Relaxed structures from a DFT study of a Ge dangling bond (backed by three Ge) near the interface of GeO2 on Ge(001) (model 2)

They can include metastable forms and reference structures, such as a clean host or a free molecule. Learned potentials proposed many of the starting structures, and made any amorphous part.

A reaction's end (Ge124H5O64, net moment 1 μB), relaxed in r2SCAN:
193
Lattice="11.3532 0 0 0 11.3532 0 -0.3471 0.6245 28.2975" pbc="T T T"
Ge 7.66 1.672 0.029
O 11.173 2.573 0.064
Ge 4.571 4.314 0.11
O 6.118 8.122 0.093
O 0.666 8.386 0.167
O 3.905 9.764 0.371
O 9.878 10.173 0.87
O 9.593 4.575 1.016
Ge 5.181 8.955 1.334
Ge 2.918 5.714 1.423
Ge 5.883 2.799 1.51
Ge 11.081 9.017 1.536
Ge 8.4 5.739 1.639
Ge 8.704 11.355 1.561
Ge 0.396 2.468 1.747
Ge 2.242 0.768 1.771
Ge 1.381 4.433 2.849
Ge 6.908 10.163 2.774
Ge 4.202 1.655 2.946
Ge 4.117 7.289 2.859
Ge 9.807 7.331 2.852
Ge 1.288 10.23 3.006
Ge 9.906 1.532 3.076
Ge 6.97 4.383 3.052
Ge 11.255 5.869 4.237
Ge 5.578 0.179 4.327
Ge 2.712 8.702 4.309
Ge 8.316 8.705 4.254
Ge 8.451 3 4.404
Ge 2.811 3.118 4.368
Ge 5.55 5.911 4.35
Ge 11.242 0.14 4.543
Ge 9.887 4.455 5.75
Ge 1.285 7.279 5.73
Ge 4.165 10.101 5.746
Ge 1.381 1.645 5.783
Ge 6.986 1.591 5.781
Ge 4.157 4.511 5.82
Ge 7.002 7.292 5.764
Ge 9.736 10.066 5.792
Ge 2.764 0.19 7.175
Ge 8.386 0.171 7.212
Ge -0.058 3.043 7.193
Ge 5.581 3.047 7.185
Ge 2.706 5.898 7.205
Ge 8.437 5.86 7.157
Ge 5.576 8.699 7.188
Ge 11.199 8.665 7.174
Ge 4.161 1.62 8.607
Ge 9.847 1.603 8.59
Ge 1.322 4.455 8.646
Ge 7.01 4.458 8.595
Ge 9.827 7.247 8.629
Ge 4.156 7.289 8.615
Ge 1.295 10.127 8.553
Ge 6.979 10.121 8.635
Ge 8.429 3.034 9.995
Ge 5.576 5.852 10.036
Ge 2.717 8.726 9.974
Ge 8.393 8.667 10.026
Ge -0.087 11.54 10.023
Ge 5.576 11.572 10.026
Ge 2.747 3.026 10.054
Ge -0.107 5.849 10.064
Ge 6.994 1.66 11.431
Ge 1.348 7.298 11.417
Ge 4.13 10.142 11.387
Ge 9.838 10.082 11.412
Ge 1.325 1.607 11.482
Ge 4.173 4.434 11.496
Ge 9.816 4.417 11.467
Ge 6.969 7.276 11.482
Ge -0.079 8.671 12.84
Ge 5.49 8.723 12.828
Ge 8.377 11.511 12.751
Ge -0.108 3.026 12.904
Ge 8.391 5.829 12.889
Ge 2.76 5.909 12.866
Ge 2.792 11.54 12.867
Ge 5.605 3.04 12.952
Ge 9.773 1.51 14.193
Ge 1.389 10.064 14.229
Ge 6.92 10.168 14.177
Ge 1.331 4.519 14.277
Ge 9.904 7.2 14.258
Ge 4.224 1.542 14.356
Ge 6.995 4.478 14.433
Ge 4.123 7.339 14.356
Ge 8.263 8.576 15.396
Ge -0.034 11.512 15.516
Ge 8.393 2.895 15.649
Ge 2.799 3.093 15.574
Ge -0.106 5.843 15.823
Ge 5.852 6.298 15.791
Ge 2.678 8.694 15.827
Ge 5.633 11.446 15.847
O 7.117 7.47 16.17
H 3.641 3.953 16.525
Ge 1.211 1.776 16.804
O 8.821 9.434 16.825
Ge 10.103 3.98 16.971
Ge 7.061 1.589 17.202
Ge 1.05 7.465 17.306
Ge 4.053 10.113 17.281
Ge 10.387 10.104 17.254
O 5.24 6.203 17.468
O 0.056 2.917 17.554
O -0.015 8.757 17.907
O 5.921 2.716 18.044
Ge 2.608 0.543 18.378
O 9.195 4.228 18.473
O 4.567 8.921 18.53
O 9.998 11.247 18.529
O 1.67 6.627 18.753
Ge 5.296 7.35 18.809
Ge 8.362 0.446 18.935
O 7.331 10.358 18.993
O 3.362 1.983 19.141
Ge 5.017 2.381 19.505
O 1.612 10.984 19.512
O 6.794 7.718 19.657
O 4.406 6.388 19.989
Ge 9.847 4.218 20.088
O 5.688 0.916 20.194
H 8.516 1.158 20.274
O 10.765 5.705 20.26
Ge 1.159 5.887 20.264
Ge 7.281 9.258 20.329
O 10.838 2.82 20.464
O 1.868 4.279 20.519
O 5.178 3.63 20.692
O 8.851 9.056 21.041
O 8.436 3.985 21.076
Ge 5.037 5.288 21.192
Ge 1.091 11.252 21.153
Ge 0.953 3.039 21.391
O 10.735 11.06 21.376
O 1.701 1.486 21.593
O 1.556 6.877 21.649
O 6.348 9.988 21.646
Ge 5.708 11.601 21.804
O 6.53 5.831 21.908
O 1.782 9.939 22.052
O 3.984 8.284 22.326
Ge 9.741 9.943 22.267
Ge 7.888 4.888 22.457
O 3.861 5.371 22.479
O 4.145 11.323 22.514
Ge 2.976 6.859 22.665
O 6.462 1.452 22.795
Ge 3.325 9.829 22.824
O 9.254 5.869 22.918
O 0.524 3.615 22.982
O 10.409 8.607 23.162
O 8.793 10.994 23.306
O 7.459 3.881 23.809
Ge 9.382 7.351 23.825
O 7.717 7.909 23.971
Ge 6.701 2.381 24.246
O 0.603 11.081 24.222
O 2.612 6.973 24.376
H 1.312 10.434 24.381
Ge 0.924 3.279 24.644
O 3.023 9.759 24.568
O 2.573 2.696 24.754
Ge 8.456 11.226 25.006
O 5.345 2.845 25.233
O 7.807 1.485 25.262
O 10.265 7.094 25.291
O 5.121 8.089 25.329
O -0.13 2.134 25.448
O 0.735 4.826 25.393
Ge 3.372 8.214 25.361
Ge 6.83 8.452 25.379
O 7.153 10.169 25.523
Ge 0.1 11.772 25.739
Ge 3.788 2.749 26
O 9.842 11.131 26.076
Ge 10.81 5.706 26.172
O 9.406 4.72 26.521
O 7.532 7.556 26.704
O 2.556 8.175 26.886
O 3.801 1.296 26.99
O 3.446 4.128 27.027
O 1.244 11.336 26.992
H 6.247 11.02 27.518
O 5.361 6.045 27.62
O 0.197 6.369 27.597
H 5.729 11.552 27.572
Ge 2.634 11.78 28
Ge 9.212 3.911 28.072
Ge 6.592 7.202 28.142
Ge 1.341 7.621 28.062

A reaction's end (Ge124H5O64, net moment 1 μB), relaxed in r2SCAN:
193
Lattice="11.3532 0 0 0 11.3532 0 -0.3471 0.6245 28.2975" pbc="T T T"
O 6.041 8.072 0.01
O 11.133 2.56 0.061
Ge 4.577 4.274 0.092
Ge 7.684 1.735 0.174
O 0.69 8.378 0.17
O 3.78 9.638 0.259
O 9.911 10.165 0.851
O 9.57 4.572 1.007
Ge 5.061 8.865 1.239
H 5.858 0.218 1.407
Ge 2.902 5.661 1.416
Ge 11.109 9.014 1.538
Ge 5.884 2.84 1.571
Ge 8.399 5.758 1.63
Ge 8.756 11.337 1.571
Ge 2.277 0.77 1.744
Ge 0.382 2.427 1.732
Ge 6.556 10.494 2.335
Ge 1.348 4.407 2.843
Ge 4.098 7.237 2.853
Ge 9.81 7.348 2.856
Ge 4.179 1.701 2.993
Ge 1.319 10.24 3
Ge 9.927 1.479 3.116
Ge 6.988 4.412 3.071
Ge 11.254 5.864 4.245
Ge 5.547 0.168 4.334
Ge 2.721 8.688 4.299
Ge 8.389 8.732 4.308
Ge 8.465 2.991 4.398
Ge 2.78 3.141 4.397
Ge 5.569 5.923 4.367
Ge 11.29 0.133 4.575
Ge 1.299 7.271 5.73
Ge 1.397 1.646 5.816
Ge 7.004 1.566 5.767
Ge 9.893 4.441 5.755
Ge 4.169 4.516 5.825
Ge 7.032 7.312 5.768
Ge 4.169 10.077 5.755
Ge 9.793 10.059 5.834
Ge 2.784 0.182 7.191
Ge 8.412 0.167 7.22
Ge -0.051 3.039 7.213
Ge 5.594 3.029 7.178
Ge 8.448 5.848 7.166
Ge 2.723 5.898 7.216
Ge 11.245 8.649 7.21
Ge 5.595 8.694 7.2
Ge 4.178 1.615 8.614
Ge 9.853 1.604 8.607
Ge 7.015 4.445 8.598
Ge 9.838 7.239 8.634
Ge 4.168 7.291 8.626
Ge 1.321 10.126 8.581
Ge 6.993 10.124 8.639
Ge 1.332 4.456 8.652
Ge 8.435 3.031 10.008
Ge 5.585 5.845 10.04
Ge 2.741 8.725 9.997
Ge 8.405 8.666 10.028
Ge -0.077 11.539 10.036
Ge 5.591 11.572 10.034
Ge 2.758 3.023 10.057
Ge -0.095 5.846 10.074
Ge 6.999 1.659 11.442
Ge 1.356 7.298 11.424
Ge 4.149 10.147 11.402
Ge 9.845 10.079 11.418
Ge 1.335 1.609 11.489
Ge 4.179 4.432 11.5
Ge 9.824 4.416 11.473
Ge 6.979 7.274 11.482
Ge -0.072 8.67 12.845
Ge 5.509 8.723 12.836
Ge 8.383 11.508 12.758
Ge -0.099 3.027 12.911
Ge 8.399 5.829 12.89
Ge 2.766 5.907 12.87
Ge 2.8 11.543 12.875
Ge 5.608 3.039 12.957
Ge 9.776 1.512 14.194
Ge 1.392 10.066 14.231
Ge 6.932 10.169 14.192
Ge 1.337 4.522 14.283
Ge 9.908 7.199 14.258
Ge 4.227 1.546 14.363
Ge 6.999 4.479 14.429
Ge 4.129 7.343 14.353
Ge 8.272 8.57 15.407
Ge -0.04 11.508 15.515
Ge 8.397 2.901 15.646
Ge 2.799 3.092 15.583
Ge -0.103 5.848 15.825
Ge 5.853 6.295 15.783
Ge 2.687 8.698 15.824
Ge 5.636 11.45 15.851
O 7.119 7.463 16.168
H 3.636 3.95 16.54
Ge 1.203 1.773 16.8
O 8.841 9.394 16.851
Ge 10.104 3.985 16.97
Ge 7.063 1.599 17.199
Ge 1.06 7.471 17.301
Ge 4.051 10.122 17.284
Ge 10.393 10.101 17.261
O 5.229 6.201 17.454
O 0.052 2.917 17.551
O 0.019 8.775 17.917
O 5.922 2.723 18.041
Ge 2.6 0.552 18.377
O 9.197 4.232 18.472
O 4.563 8.924 18.524
O 9.998 11.25 18.53
O 1.678 6.62 18.739
Ge 5.292 7.35 18.792
Ge 8.361 0.451 18.927
O 7.322 10.368 18.966
O 3.34 2.019 19.103
Ge 4.998 2.385 19.489
O 1.617 10.998 19.524
O 6.801 7.717 19.618
O 4.4 6.393 19.974
Ge 9.853 4.222 20.086
O 5.608 0.883 20.155
H 8.497 1.154 20.273
O 10.771 5.711 20.255
Ge 1.165 5.892 20.254
Ge 7.28 9.257 20.295
O 10.845 2.826 20.463
O 1.874 4.285 20.515
O 5.179 3.63 20.679
O 8.855 9.065 20.998
O 8.446 3.988 21.077
Ge 5.037 5.291 21.171
Ge 1.093 11.265 21.166
Ge 0.958 3.051 21.394
O 10.736 11.07 21.384
O 1.706 1.499 21.603
O 1.566 6.891 21.629
O 6.333 9.976 21.606
Ge 5.698 11.591 21.773
O 6.536 5.853 21.861
O 1.794 9.957 22.062
Ge 9.734 9.935 22.244
O 3.986 8.293 22.333
Ge 7.878 4.906 22.439
O 3.869 5.375 22.464
O 4.18 11.317 22.579
O 6.488 1.478 22.688
Ge 2.981 6.862 22.651
Ge 3.328 9.834 22.85
O 9.237 5.881 22.927
O 0.531 3.644 22.979
O 10.412 8.598 23.128
O 8.751 10.948 23.284
O 7.4 3.911 23.781
Ge 9.377 7.367 23.824
O 7.727 7.961 23.976
Ge 6.686 2.377 24.166
O 0.585 11.084 24.22
O 2.607 6.956 24.358
H 1.281 10.427 24.391
Ge 0.901 3.277 24.643
O 3 9.74 24.588
O 2.529 2.649 24.766
Ge 8.421 11.22 24.979
O 5.297 2.783 25.13
O 7.818 1.5 25.161
O 10.279 7.106 25.279
O 5.116 8.067 25.302
O -0.19 2.141 25.407
O 0.736 4.817 25.415
Ge 3.367 8.186 25.355
Ge 6.814 8.476 25.382
O 7.101 10.201 25.545
Ge 0.056 11.785 25.723
Ge 3.784 2.673 25.972
O 9.803 11.129 26.052
Ge 10.804 5.713 26.165
O 9.391 4.733 26.5
O 7.527 7.556 26.687
O 3.817 1.197 26.928
O 2.559 8.084 26.879
O 3.469 4.035 27.036
O 1.173 11.384 27.008
H 6.631 1.889 27.212
O 5.384 5.978 27.587
O 0.164 6.366 27.608
Ge 9.19 3.925 28.048
Ge 2.625 11.743 27.961
Ge 6.576 7.178 28.112
Ge 1.337 7.593 28.067

A reaction's end (Ge124H5O64, net moment 1 μB), relaxed in r2SCAN:
193
Lattice="11.3532 0 0 0 11.3532 0 -0.3471 0.6245 28.2975" pbc="T T T"
Ge 7.657 1.668 0.024
O 11.17 2.57 0.06
Ge 4.568 4.311 0.106
O 6.117 8.119 0.09
O 0.664 8.383 0.164
O 3.903 9.761 0.366
O 9.875 10.169 0.866
O 9.59 4.572 1.012
Ge 5.178 8.952 1.33
Ge 2.915 5.711 1.419
Ge 5.881 2.795 1.505
Ge 11.078 9.013 1.532
Ge 8.397 5.735 1.635
Ge 8.701 11.352 1.556
Ge 0.394 2.465 1.743
Ge 2.239 0.765 1.766
Ge 1.378 4.43 2.845
Ge 9.804 7.328 2.848
Ge 6.905 10.16 2.769
Ge 4.199 1.652 2.941
Ge 4.114 7.286 2.855
Ge 6.967 4.38 3.048
Ge 1.286 10.227 3.002
Ge 9.903 1.529 3.072
Ge 11.253 5.866 4.233
Ge 8.313 8.702 4.25
Ge 5.575 0.176 4.323
Ge 5.547 5.907 4.346
Ge 2.709 8.699 4.305
Ge 8.448 2.997 4.399
Ge 2.808 3.115 4.364
Ge 11.239 0.137 4.539
Ge 9.884 4.452 5.746
Ge 1.282 7.276 5.726
Ge 4.162 10.098 5.742
Ge 1.378 1.641 5.778
Ge 6.984 1.588 5.777
Ge 4.155 4.508 5.816
Ge 6.999 7.289 5.76
Ge 9.733 10.062 5.788
Ge 2.762 0.187 7.171
Ge 8.383 0.168 7.208
Ge -0.061 3.04 7.189
Ge 5.578 3.044 7.181
Ge 2.704 5.895 7.201
Ge 8.434 5.857 7.153
Ge 5.573 8.696 7.184
Ge 11.197 8.662 7.17
Ge 1.292 10.124 8.549
Ge 4.158 1.617 8.604
Ge 9.844 1.6 8.586
Ge 1.319 4.452 8.642
Ge 7.007 4.455 8.591
Ge 9.825 7.244 8.625
Ge 4.153 7.286 8.611
Ge 6.976 10.118 8.631
Ge 8.426 3.032 9.991
Ge 5.573 5.849 10.032
Ge 2.714 8.723 9.97
Ge 8.39 8.665 10.022
Ge -0.09 11.538 10.02
Ge 5.573 11.569 10.022
Ge 2.744 3.024 10.05
Ge -0.11 5.846 10.06
Ge 6.991 1.658 11.427
Ge 1.345 7.295 11.413
Ge 4.128 10.139 11.383
Ge 9.835 10.079 11.408
Ge 1.322 1.605 11.479
Ge 4.171 4.431 11.492
Ge 9.813 4.414 11.464
Ge 6.966 7.274 11.479
Ge 8.374 11.509 12.748
Ge -0.082 8.668 12.836
Ge 5.488 8.72 12.824
Ge -0.111 3.024 12.9
Ge 5.602 3.037 12.948
Ge 8.389 5.827 12.886
Ge 2.757 5.906 12.862
Ge 2.79 11.538 12.864
Ge 9.77 1.507 14.19
Ge 1.387 10.062 14.225
Ge 6.918 10.165 14.174
Ge 1.328 4.517 14.273
Ge 9.901 7.197 14.254
Ge 4.221 1.54 14.352
Ge 6.992 4.476 14.429
Ge 4.121 7.337 14.353
Ge 8.261 8.574 15.393
Ge -0.037 11.509 15.512
Ge 8.391 2.893 15.645
Ge 2.796 3.091 15.57
Ge -0.109 5.84 15.819
Ge 5.85 6.296 15.788
Ge 2.676 8.692 15.823
Ge 5.631 11.444 15.843
O 7.115 7.468 16.167
H 3.639 3.951 16.521
Ge 1.208 1.774 16.8
O 8.819 9.433 16.822
Ge 10.1 3.978 16.967
Ge 7.059 1.586 17.199
Ge 10.385 10.102 17.25
Ge 1.048 7.463 17.302
Ge 4.051 10.111 17.277
O 0.053 2.916 17.55
O 5.238 6.202 17.465
O -0.017 8.755 17.903
O 5.918 2.713 18.04
Ge 2.606 0.542 18.374
O 9.194 4.226 18.47
O 4.564 8.92 18.527
O 9.996 11.246 18.525
O 1.668 6.625 18.75
Ge 5.294 7.348 18.806
Ge 8.361 0.445 18.932
O 7.33 10.357 18.99
O 3.359 1.982 19.138
Ge 5.014 2.379 19.502
O 1.609 10.982 19.507
O 6.792 7.718 19.653
O 4.404 6.387 19.986
Ge 9.846 4.215 20.085
O 5.684 0.914 20.191
H 8.515 1.158 20.27
O 10.764 5.703 20.257
Ge 1.158 5.885 20.26
Ge 7.28 9.257 20.326
O 10.838 2.818 20.458
O 1.867 4.277 20.516
O 5.175 3.629 20.688
O 8.849 9.053 21.039
O 8.437 3.981 21.074
Ge 1.089 11.25 21.149
Ge 5.036 5.286 21.187
Ge 0.953 3.036 21.387
O 10.733 11.058 21.372
O 1.7 1.483 21.589
O 1.555 6.875 21.645
O 6.346 9.987 21.643
Ge 5.706 11.6 21.801
O 6.531 5.829 21.902
O 1.781 9.937 22.047
O 3.983 8.282 22.324
Ge 9.74 9.942 22.264
Ge 7.887 4.886 22.453
O 3.861 5.37 22.476
O 4.144 11.321 22.514
Ge 2.975 6.857 22.662
O 6.46 1.451 22.791
Ge 3.323 9.828 22.821
O 9.253 5.868 22.915
O 0.522 3.613 22.977
O 10.407 8.606 23.16
O 8.79 10.993 23.302
O 7.454 3.882 23.805
Ge 9.38 7.35 23.821
O 7.715 7.908 23.968
Ge 6.699 2.38 24.242
O 0.597 11.077 24.216
O 2.611 6.971 24.372
H 1.304 10.427 24.374
Ge 0.923 3.277 24.64
O 3.019 9.757 24.565
O 2.572 2.696 24.748
Ge 8.454 11.225 25.002
O 5.344 2.841 25.233
O 7.806 1.485 25.258
O 10.262 7.092 25.288
O 5.119 8.089 25.327
O -0.129 2.131 25.444
O 0.732 4.824 25.388
Ge 3.37 8.212 25.358
Ge 6.828 8.451 25.376
O 7.151 10.168 25.52
Ge 0.098 11.768 25.733
Ge 3.786 2.747 25.996
O 9.84 11.13 26.072
Ge 10.807 5.703 26.168
O 9.403 4.716 26.517
O 7.529 7.554 26.7
O 2.553 8.171 26.883
O 3.796 1.294 26.985
O 3.443 4.126 27.023
O 1.242 11.331 26.986
H 6.248 11.019 27.52
O 5.358 6.042 27.616
O 0.195 6.366 27.593
H 5.73 11.549 27.576
Ge 2.631 11.776 27.995
Ge 9.209 3.907 28.068
Ge 6.589 7.199 28.138
Ge 1.338 7.617 28.058

A reaction's end (Ge124H5O64, net moment 1 μB), relaxed in r2SCAN:
193
Lattice="11.3532 0 0 0 11.3532 0 -0.3471 0.6245 28.2975" pbc="T T T"
O 11.121 2.543 0.066
Ge 4.563 4.337 0.105
O 6.128 8.276 0.071
O 0.663 8.379 0.14
Ge 7.648 1.631 0.22
O 9.906 10.166 0.884
O 9.509 4.528 1.02
Ge 4.827 9.013 1.002
Ge 2.907 5.705 1.446
Ge 5.877 2.836 1.536
Ge 11.11 9.007 1.534
H 5.359 10.375 1.522
Ge 8.394 5.767 1.649
Ge 2.303 0.716 1.705
Ge 0.432 2.426 1.721
Ge 8.75 11.313 1.668
Ge 4.146 7.363 2.786
Ge 4.257 1.589 2.93
Ge 1.431 4.369 2.863
Ge 9.892 7.289 2.867
Ge 7.157 10.072 3.047
Ge 1.327 10.224 2.998
Ge 9.978 1.513 3.114
Ge 6.994 4.393 3.062
Ge -0.028 5.824 4.247
Ge 5.598 5.962 4.314
Ge 2.755 8.708 4.304
Ge 5.651 0.144 4.358
Ge 8.499 3.003 4.402
Ge 2.881 3.065 4.368
Ge 8.543 8.64 4.42
Ge -0.032 0.143 4.569
Ge 1.35 7.263 5.73
Ge 1.453 1.632 5.811
Ge 7.047 1.593 5.792
Ge 9.933 4.441 5.764
Ge 4.214 4.526 5.786
Ge 7.067 7.271 5.795
Ge 4.212 10.087 5.762
Ge 9.886 10.07 5.894
Ge 2.828 0.179 7.201
Ge 8.448 0.17 7.228
Ge -0.005 3.032 7.202
Ge 5.639 3.067 7.178
Ge 8.485 5.834 7.184
Ge 2.765 5.884 7.202
Ge -0.033 8.648 7.236
Ge 5.633 8.689 7.197
Ge 4.22 1.632 8.605
Ge 9.903 1.6 8.608
Ge 7.064 4.444 8.622
Ge 1.37 4.453 8.646
Ge 9.883 7.24 8.637
Ge 4.212 7.276 8.62
Ge 1.384 10.119 8.605
Ge 7.029 10.12 8.639
Ge 5.627 0.225 10.024
Ge 8.479 3.021 10.015
Ge 5.624 5.846 10.047
Ge 2.795 8.713 10.005
Ge 8.444 8.665 10.025
Ge -0.036 11.533 10.039
Ge 2.793 3.025 10.054
Ge -0.059 5.842 10.07
Ge 7.034 1.653 11.441
Ge 1.393 7.292 11.422
Ge 4.192 10.149 11.401
Ge 9.878 10.079 11.417
Ge 1.37 1.611 11.487
Ge 4.212 4.432 11.499
Ge 9.862 4.415 11.475
Ge 7.017 7.279 11.482
Ge -0.041 8.667 12.836
Ge 5.551 8.73 12.835
Ge 8.411 11.504 12.758
Ge -0.065 3.027 12.911
Ge 8.429 5.828 12.885
Ge 2.798 5.905 12.87
Ge 2.831 11.542 12.869
Ge 5.637 3.035 12.95
Ge 9.798 1.516 14.188
Ge 9.934 7.202 14.248
Ge 1.415 10.071 14.22
Ge 6.964 10.171 14.203
Ge 1.368 4.523 14.285
Ge 4.159 7.351 14.341
Ge 4.254 1.547 14.359
Ge 7.021 4.48 14.42
Ge 8.302 8.567 15.411
Ge -0.026 11.506 15.506
Ge 8.412 2.9 15.639
Ge 2.823 3.088 15.584
Ge -0.084 5.85 15.813
Ge 5.875 6.298 15.77
Ge 2.712 8.706 15.808
Ge 5.652 11.45 15.851
O 7.151 7.452 16.161
H 3.66 3.939 16.547
Ge 1.212 1.773 16.789
O 8.869 9.37 16.868
Ge 10.117 3.99 16.958
Ge 7.079 1.595 17.195
Ge 1.082 7.479 17.273
Ge 4.054 10.133 17.282
Ge 10.415 10.103 17.259
O 5.243 6.208 17.438
O 0.064 2.921 17.538
O 0.062 8.791 17.909
O 5.932 2.702 18.047
Ge 2.591 0.56 18.379
O 9.202 4.229 18.458
O 4.568 8.931 18.516
O 10.017 11.252 18.529
O 1.701 6.612 18.698
Ge 5.298 7.357 18.775
Ge 8.381 0.456 18.924
O 7.334 10.381 18.974
O 3.326 2.042 19.083
Ge 4.988 2.373 19.484
O 1.608 11.027 19.541
O 6.805 7.728 19.602
O 4.399 6.401 19.951
Ge 9.861 4.229 20.07
O 5.528 0.847 20.157
O 10.783 5.716 20.221
Ge 1.179 5.894 20.211
H 8.505 1.168 20.267
Ge 7.274 9.263 20.296
O 10.853 2.833 20.449
O 1.888 4.287 20.468
O 5.192 3.628 20.659
O 8.84 9.052 21.018
O 8.462 3.998 21.073
Ge 5.04 5.291 21.138
Ge 1.076 11.281 21.181
Ge 0.967 3.077 21.373
O 10.719 11.06 21.381
O 1.682 1.515 21.64
O 1.58 6.907 21.574
O 6.312 9.974 21.601
O 6.538 5.868 21.813
Ge 5.659 11.58 21.783
O 1.785 9.969 22.064
Ge 9.706 9.946 22.256
Ge 7.87 4.924 22.418
O 3.872 5.371 22.43
O 3.975 8.302 22.354
O 6.435 1.517 22.646
Ge 2.979 6.854 22.615
O 4.187 11.294 22.673
O 0.559 3.759 22.929
O 9.217 5.906 22.924
Ge 3.294 9.825 22.895
O 10.35 8.63 23.201
O 8.689 10.984 23.243
O 7.363 3.936 23.754
Ge 9.314 7.376 23.854
O 7.65 7.935 23.988
Ge 6.612 2.417 24.128
O 0.499 11.088 24.166
O 2.572 6.905 24.312
H 1.141 10.389 24.373
Ge 0.824 3.341 24.601
O 2.902 9.688 24.62
O 2.437 2.698 24.787
Ge 8.313 11.243 24.931
O 7.709 1.517 25.138
O 5.218 2.846 25.075
O 11.025 2.18 25.23
O 10.165 7.094 25.336
O 5.048 8.051 25.339
O 0.633 4.84 25.44
Ge 3.294 8.12 25.352
Ge 6.74 8.484 25.383
O 6.991 10.22 25.474
Ge -0.073 11.846 25.626
Ge 3.725 2.754 25.954
O 9.698 11.167 26
Ge 10.692 5.698 26.217
O 9.299 4.681 26.543
O 7.483 7.634 26.718
O 3.736 1.275 26.903
O 2.491 7.842 26.851
O 3.485 4.141 27.002
O 1.003 11.538 26.958
H 6.655 1.755 27.237
O 5.333 6.135 27.69
O 0.04 6.343 27.674
Ge 2.51 11.749 27.838
Ge 9.148 3.859 28.092
Ge 1.259 7.543 28.084
O 3.223 10.142 28.129
Ge 6.56 7.315 28.176
